Relaxed structures: Pnnm RuAs2(010) on R-3c Al2O3(11-23)

5 cells of RuAs2(010) on 2 of Al2O3(11-23), with [10-2] along [1-100]; the film is strained by +2.4% and −2.5% in the plane and +0.0% along its normal. The learned potential PET-MAD placed the film on the substrate, for up to three pairs of terminations. DFT then relaxed up to 6 Å on each side of the interface, with the rest of the substrate held and the rest of the film rigid, and the same atoms of each slab alone.

The interface (64 Al, 80 As, 96 O and 40 Ru atoms), relaxed in r2SCAN+rVV10:
280
Lattice="2.2049 7.9246 0 -10.229 0 0 0 0 53.76" pbc="T T F"
Al -5.813 0.337 6.513
Al -0.699 0.337 6.513
O -7.489 0.616 6.522
O -2.375 0.616 6.522
O -6.798 3.357 6.682
O -1.683 3.357 6.682
O -6.132 5.739 6.707
O -1.018 5.739 6.707
O -4.039 3.881 6.793
O 1.076 3.881 6.793
Al -7.748 4.957 6.867
Al -2.634 4.957 6.867
O -3.515 6.601 6.939
O 1.599 6.601 6.939
O -9.819 1.463 7.02
O -4.705 1.463 7.02
Al -8.183 2.3 7.007
Al -3.068 2.3 7.007
Al -5.519 4.222 7.698
Al -0.405 4.222 7.698
Al -5.453 6.993 7.72
Al -0.339 6.993 7.72
O -7.453 4.918 8.691
O -2.339 4.918 8.691
O -8.221 2.165 8.849
O -3.106 2.165 8.849
O -6.737 7.645 8.828
O -1.623 7.645 8.828
Al -4.86 1.388 8.88
Al 0.255 1.388 8.88
O -6.328 0.231 8.953
O -1.214 0.231 8.953
O -4.831 5.72 8.995
O 0.283 5.72 8.995
Al -8.204 6.515 9.073
Al -3.09 6.515 9.073
O -5.661 3.009 9.167
O -0.547 3.009 9.167
Al -7.439 3.528 9.836
Al -2.324 3.528 9.836
Al -7.76 0.737 10.064
Al -2.645 0.737 10.064
O -9.59 1.24 10.729
O -4.476 1.24 10.729
O -8.905 4.016 10.887
O -3.791 4.016 10.887
Al -4.905 5.634 10.888
Al 0.209 5.634 10.888
O -8.23 6.443 10.887
O -3.115 6.443 10.887
O -7.023 2.07 11.121
O -1.909 2.07 11.121
Al -5.233 2.879 11.12
Al -0.119 2.879 11.12
O -6.348 4.497 11.121
O -1.233 4.497 11.121
O -5.673 7.27 11.29
O -0.558 7.27 11.29
Al -7.463 7.768 11.928
Al -2.348 7.768 11.928
Al -7.79 5.013 12.16
Al -2.676 5.013 12.16
O -4.466 5.512 12.798
O 0.649 5.512 12.798
O -5.995 0.361 12.967
O -0.881 0.361 12.967
Al -7.11 1.978 12.968
Al -1.996 1.978 12.968
O -5.32 2.788 12.967
O -0.206 2.788 12.967
O -8.553 0.841 13.202
O -3.438 0.841 13.202
O -7.023 6.339 13.202
O -1.909 6.339 13.202
Al -5.233 7.148 13.201
Al -0.119 7.148 13.201
O -7.878 3.615 13.371
O -2.763 3.615 13.371
Al -4.553 4.113 14.009
Al 0.561 4.113 14.009
Al -4.881 1.358 14.241
Al 0.234 1.358 14.241
O -6.671 1.856 14.879
O -1.556 1.856 14.879
O -5.995 4.63 15.048
O -0.881 4.63 15.048
Al -7.11 6.247 15.049
Al -1.996 6.247 15.049
O -5.32 7.057 15.048
O -0.206 7.057 15.048
O -9.228 2.683 15.282
O -4.114 2.683 15.282
Al -7.438 3.492 15.281
Al -2.323 3.492 15.281
O -8.553 5.11 15.282
O -3.438 5.11 15.282
O -7.878 7.884 15.451
O -2.763 7.884 15.451
Al -6.758 0.457 16.089
Al -1.643 0.457 16.089
Al -4.881 5.627 16.322
Al 0.234 5.627 16.322
O -6.671 6.125 16.96
O -1.556 6.125 16.96
O -8.2 0.974 17.129
O -3.086 0.974 17.129
Al -9.315 2.592 17.13
Al -4.201 2.592 17.13
O -7.525 3.401 17.129
O -2.411 3.401 17.129
O 1.015 6.951 17.346
O -5.646 1.46 17.373
O -0.52 1.457 17.359
O -4.113 6.957 17.355
Al -7.436 7.766 17.357
Al -2.31 7.774 17.396
O -4.976 4.218 17.531
O 0.169 4.224 17.524
Al -6.775 4.735 18.177
Al -1.639 4.725 18.176
Al -7.094 1.976 18.421
Al -1.982 1.95 18.415
O -8.857 2.454 19.117
O -3.757 2.465 19.096
O -8.191 5.246 19.214
O -3.095 5.263 19.211
Al -4.166 6.858 19.176
Al 0.955 6.861 19.189
O -7.514 7.649 19.208
O -2.437 7.703 19.254
O -1.181 3.299 19.393
Al -4.544 4.101 19.388
Al 0.602 4.113 19.445
O -5.625 5.744 19.426
O -0.493 5.746 19.393
O -6.341 3.282 19.475
O -7.193 0.591 19.631
O -1.986 0.565 19.572
Al -9.089 1.035 20.305
Al -3.883 1.236 20.529
Al -7.018 6.24 20.537
Al -1.819 6.356 20.472
Al -1.184 3.176 21.211
O -4.662 4.024 21.195
O 1.404 6.722 21.178
O -0.198 1.574 21.32
O 0.457 4.041 21.281
O -3.709 6.747 21.25
Al -6.793 0.39 21.408
Al -1.635 0.481 21.432
O -5.442 1.557 21.417
Al -6.272 3.237 21.369
O -6.247 7.569 21.527
O -1.108 7.642 21.482
O -2.581 2.096 21.638
O -1.942 4.836 21.575
O -7.155 4.804 21.699
Al -3.615 5.124 21.928
O -7.744 1.984 22.125
Al 1.4 5.19 22.193
As -0.723 0.074 23.926
As -8.203 1.665 23.876
As -0.957 6.346 23.894
As -5.804 3.233 24.044
As -3.429 4.847 24.283
Ru -6.501 7.348 24.747
Ru 1.218 5.715 24.798
Ru -6.117 0.948 24.942
Ru -3.689 2.53 24.996
Ru -1.217 4.126 24.986
As -9.22 3.393 25.492
As -3.937 0.128 25.639
As -1.478 1.72 25.628
As -6.8 4.942 25.562
As -4.341 6.561 25.701
As -9.119 0.158 26.986
As -6.583 1.735 27.092
As -4.13 3.311 27.137
As -1.633 4.91 27.128
As 0.854 6.497 27.059
Ru -8.754 2.468 27.812
Ru -1.034 0.924 27.9
Ru -6.316 4.106 27.887
Ru -3.842 5.682 27.919
Ru -1.31 7.259 27.915
As -5.686 0.073 28.732
As -3.204 1.653 28.739
As -0.699 3.238 28.719
As -8.492 4.839 28.707
As -6.012 6.431 28.69
As -0.584 0.101 30.152
As -8.326 1.686 30.152
As -5.839 3.271 30.152
As -3.352 4.856 30.152
As -0.866 6.441 30.152
Ru -6.16 0.912 30.977
Ru -3.673 2.497 30.977
Ru -1.186 4.082 30.977
Ru 1.301 5.667 30.977
Ru -6.441 7.252 30.977
As -3.984 0.146 31.803
As -1.497 1.731 31.803
As -9.24 3.316 31.803
As -6.753 4.9 31.803
As -4.266 6.485 31.803
As -9.096 0.147 33.248
As -6.61 1.732 33.248
As -4.123 3.317 33.248
As -1.636 4.902 33.248
As 0.851 6.486 33.248
Ru -1.043 0.911 34.074
Ru -8.785 2.496 34.074
Ru -6.298 4.081 34.074
Ru -3.811 5.666 34.074
Ru -1.325 7.251 34.074
As -5.7 0.099 34.9
As -3.213 1.684 34.9
As -0.726 3.269 34.9
As -8.468 4.854 34.9
As -5.982 6.439 34.9
As -0.584 0.101 36.343
As -8.326 1.686 36.343
As -5.839 3.271 36.343
As -3.352 4.856 36.343
As -0.866 6.441 36.343
Ru -6.16 0.912 37.169
Ru -3.673 2.497 37.169
Ru -1.186 4.082 37.169
Ru 1.301 5.667 37.169
Ru -6.441 7.252 37.169
As -3.984 0.146 37.995
As -1.497 1.731 37.995
As -9.24 3.316 37.995
As -6.753 4.9 37.995
As -4.266 6.485 37.995
As -9.096 0.147 39.439
As -6.61 1.732 39.439
As -4.123 3.317 39.439
As -1.636 4.902 39.439
As 0.851 6.486 39.439
Ru -1.043 0.911 40.265
Ru -8.785 2.496 40.265
Ru -6.298 4.081 40.265
Ru -3.811 5.666 40.265
Ru -1.325 7.251 40.265
As -5.7 0.099 41.091
As -3.213 1.684 41.091
As -0.726 3.269 41.091
As -8.468 4.854 41.091
As -5.982 6.439 41.091
As -0.58 0.082 42.518
As -8.322 1.667 42.518
As -5.835 3.252 42.518
As -3.349 4.837 42.518
As -0.862 6.422 42.518
Ru -6.158 0.925 43.346
Ru -3.671 2.51 43.346
Ru -1.184 4.095 43.346
Ru 1.303 5.68 43.346
Ru -6.44 7.265 43.346
As -3.978 0.162 44.149
As -1.491 1.747 44.149
As -9.233 3.332 44.149
As -6.746 4.917 44.149
As -4.26 6.502 44.149
As -9.108 0.18 45.629
As -6.621 1.765 45.629
As -4.134 3.349 45.629
As -1.647 4.934 45.629
As 0.839 6.519 45.629
Ru -1.073 0.988 46.331
Ru -8.816 2.573 46.331
Ru -6.329 4.158 46.331
Ru -3.842 5.743 46.331
Ru -1.355 7.328 46.331
As -5.731 0.095 47.279
As -3.244 1.68 47.279
As -0.757 3.265 47.279
As -8.499 4.85 47.279
As -6.013 6.435 47.279

The strained slab of Pnnm RuAs2(010) alone (80 As and 40 Ru atoms), relaxed in r2SCAN+rVV10:
120
Lattice="2.2049 7.9246 0 -10.229 0 0 0 0 38.4" pbc="T T F"
As -0.655 0.067 7.511
As -8.397 1.652 7.511
As -5.91 3.237 7.511
As -3.423 4.822 7.511
As -0.936 6.406 7.511
Ru -6.226 0.984 8.508
Ru -3.739 2.569 8.508
Ru -1.253 4.154 8.508
Ru 1.234 5.739 8.508
Ru -6.508 7.324 8.508
As -4.02 0.151 9.175
As -1.533 1.736 9.175
As -9.275 3.321 9.175
As -6.789 4.906 9.175
As -4.302 6.491 9.174
As -9.134 0.163 10.654
As -6.647 1.748 10.654
As -4.16 3.333 10.654
As -1.674 4.918 10.654
As 0.813 6.503 10.654
Ru -1.079 0.923 11.469
Ru -8.821 2.508 11.469
Ru -6.334 4.093 11.469
Ru -3.848 5.678 11.469
Ru -1.361 7.262 11.469
As -5.737 0.082 12.292
As -3.25 1.666 12.292
As -0.763 3.251 12.292
As -8.505 4.836 12.292
As -6.019 6.421 12.292
As -0.623 0.108 13.729
As -8.365 1.693 13.729
As -5.878 3.278 13.729
As -3.392 4.863 13.729
As -0.905 6.448 13.729
Ru -6.199 0.919 14.555
Ru -3.712 2.503 14.555
Ru -1.225 4.088 14.555
Ru 1.262 5.673 14.555
Ru -6.481 7.258 14.555
As -4.023 0.152 15.381
As -1.537 1.737 15.381
As -9.279 3.322 15.381
As -6.792 4.907 15.381
As -4.305 6.492 15.381
As -9.136 0.153 16.825
As -6.649 1.738 16.825
As -4.162 3.323 16.825
As -1.675 4.908 16.825
As 0.811 6.493 16.825
Ru -1.082 0.918 17.651
Ru -8.824 2.503 17.651
Ru -6.337 4.088 17.651
Ru -3.851 5.673 17.651
Ru -1.364 7.258 17.651
As -5.739 0.106 18.477
As -3.252 1.69 18.477
As -0.765 3.275 18.477
As -8.508 4.86 18.477
As -6.021 6.445 18.477
As -0.623 0.108 19.921
As -8.365 1.693 19.921
As -5.878 3.278 19.921
As -3.392 4.863 19.921
As -0.905 6.448 19.921
Ru -6.199 0.919 20.746
Ru -3.712 2.503 20.746
Ru -1.225 4.088 20.746
Ru 1.262 5.673 20.746
Ru -6.481 7.258 20.746
As -4.023 0.152 21.572
As -1.537 1.737 21.572
As -9.279 3.322 21.572
As -6.792 4.907 21.572
As -4.305 6.492 21.572
As -9.136 0.153 23.016
As -6.649 1.738 23.016
As -4.162 3.323 23.016
As -1.675 4.908 23.016
As 0.811 6.493 23.016
Ru -1.082 0.918 23.843
Ru -8.824 2.503 23.843
Ru -6.337 4.088 23.843
Ru -3.851 5.673 23.843
Ru -1.364 7.258 23.843
As -5.739 0.106 24.669
As -3.252 1.69 24.669
As -0.765 3.275 24.669
As -8.508 4.86 24.669
As -6.021 6.445 24.669
As -0.619 0.089 26.096
As -8.361 1.674 26.096
As -5.875 3.259 26.096
As -3.388 4.844 26.096
As -0.901 6.428 26.096
Ru -6.197 0.932 26.924
Ru -3.71 2.517 26.924
Ru -1.223 4.101 26.924
Ru 1.263 5.686 26.924
Ru -6.479 7.271 26.924
As -4.017 0.169 27.727
As -1.53 1.754 27.727
As -9.272 3.339 27.727
As -6.786 4.924 27.727
As -4.299 6.509 27.727
As -9.147 0.186 29.206
As -6.66 1.771 29.206
As -4.173 3.356 29.206
As -1.687 4.941 29.206
As 0.8 6.526 29.206
Ru -1.113 0.995 29.909
Ru -8.855 2.58 29.909
Ru -6.368 4.165 29.909
Ru -3.881 5.75 29.909
Ru -1.395 7.335 29.909
As -5.77 0.102 30.857
As -3.283 1.687 30.857
As -0.796 3.272 30.857
As -8.539 4.857 30.857
As -6.052 6.441 30.857
